Crystal record: K3NbO4 (Imm2)

K3NbO4 was modelled from Tl3NbO4 (Imm2; itself a constructed crystal) by replacing Tl by K.

We optimised the atoms and lattice with plane-wave r2SCAN in our DFT code, keeping the symmetry. We then ran the hybrid HSE06 (VASP) on the result. For comparison we relaxed it with PBEsol (our DFT code) and the machine-learned potential MACE-MPA-0.

Computing times, on virtual CPUs of a shared AMD EPYC server
Method | k-points | One run
r2SCAN (our DFT code) | 6×6×6 | 82 s on 1 CPU
PBEsol (our DFT code) | 6×6×6 | 59 s on 1 CPU
r2SCAN (our DFT code, second run) | 6×6×6 | 59 s on 1 CPU
SCAN+rVV10 (VASP) | 6×6×6 | not given
r2SCAN0 (our DFT code) | 3×3×3 | 74 s on 1 CPU
HSE06 (VASP) | 3×3×3 | not given
HSE06+BSE (VASP) | 5×5×5 | not given
MACE-MPA-0 | n/a | under 1 s on 1 CPU
One run is the wall time to compute the 8-atom cell from scratch, at fixed geometry with those k-points, plus any analysis of its bands, orbitals and charges, which differs between methods. The time of a method with +BSE in its name includes its semilocal bands and screening, but not the run whose gap it borrows.

A machine-learned potential finds that this structure, once disturbed, distorts and gains at least 52 meV per atom.

data_K3NbO4
_symmetry_space_group_name_H-M 'Imm2'
_symmetry_Int_Tables_number 44
_cell_length_a 6.308
_cell_length_b 8.489
_cell_length_c 6.736
_cell_angle_alpha 90
_cell_angle_beta 90
_cell_angle_gamma 90
loop_
_atom_site_label
_atom_site_fract_x
_atom_site_fract_y
_atom_site_fract_z
O1 0.2591 0 0.2916
O2 0 0.3179 0.099
Nb1 0.5 0 0.4469
K1 0 0 0.0126
K2 0 0.2266 0.4566

Nb has 4 O at 1.84 to 1.85 Å.

At 0 K, r2SCAN finds it unstable, with imaginary vibration at the zone centre (down to 100i cm⁻¹).

Property | r2SCAN | HSE06 | PBEsol | MACE-MPA-0
Band gap (eV) | 3.37 | 4.24 | 2.93 | n/a
Formation energy (eV/atom) | −2.297 | n/a | −2.146 | −2.200
Volume per atom (Å³) | 22.54 | n/a | 22.68 | 24.34
Harmonic-mean electron mass (m_e) | 0.640 | n/a | 0.636 | n/a
Mean electronic permittivity | 2.42 | n/a | 2.53 | n/a
Highest TO phonon at Γ (cm⁻¹) | 849 | n/a | 835 | 794

In r2SCAN the gap is direct; the valence edge is mainly O p. Local-orbital LDA in the program SIESTA disagrees on the volume per atom, giving 20.07 Å³. Excitons were added by the Bethe-Salpeter equation (HSE06+BSE, in VASP), on r2SCAN bands moved rigidly to the gap of HSE06. In tests, such excitons' binding energies lay 10 to 90% above those of published calculations. The ions are held still. In a polar crystal their screening weakens the real binding, at times severalfold if it is well under 1 eV. The equation's k-mesh and limited bands can put its refractive index 5% off, or 10% near the absorption edge. HSE06's gap is often 1 to 3 eV too narrow in a wide-gap crystal, and about 1 eV in a thin film, which puts the excitons too low by as much, and an index up to 15% too high. In HSE06+BSE, the lowest direct exciton's binding energy is 1.17 eV and the mean refractive index at 589 nm is 1.70. The binding energy counts from the smallest direct gap, and that exciton is dark or weak.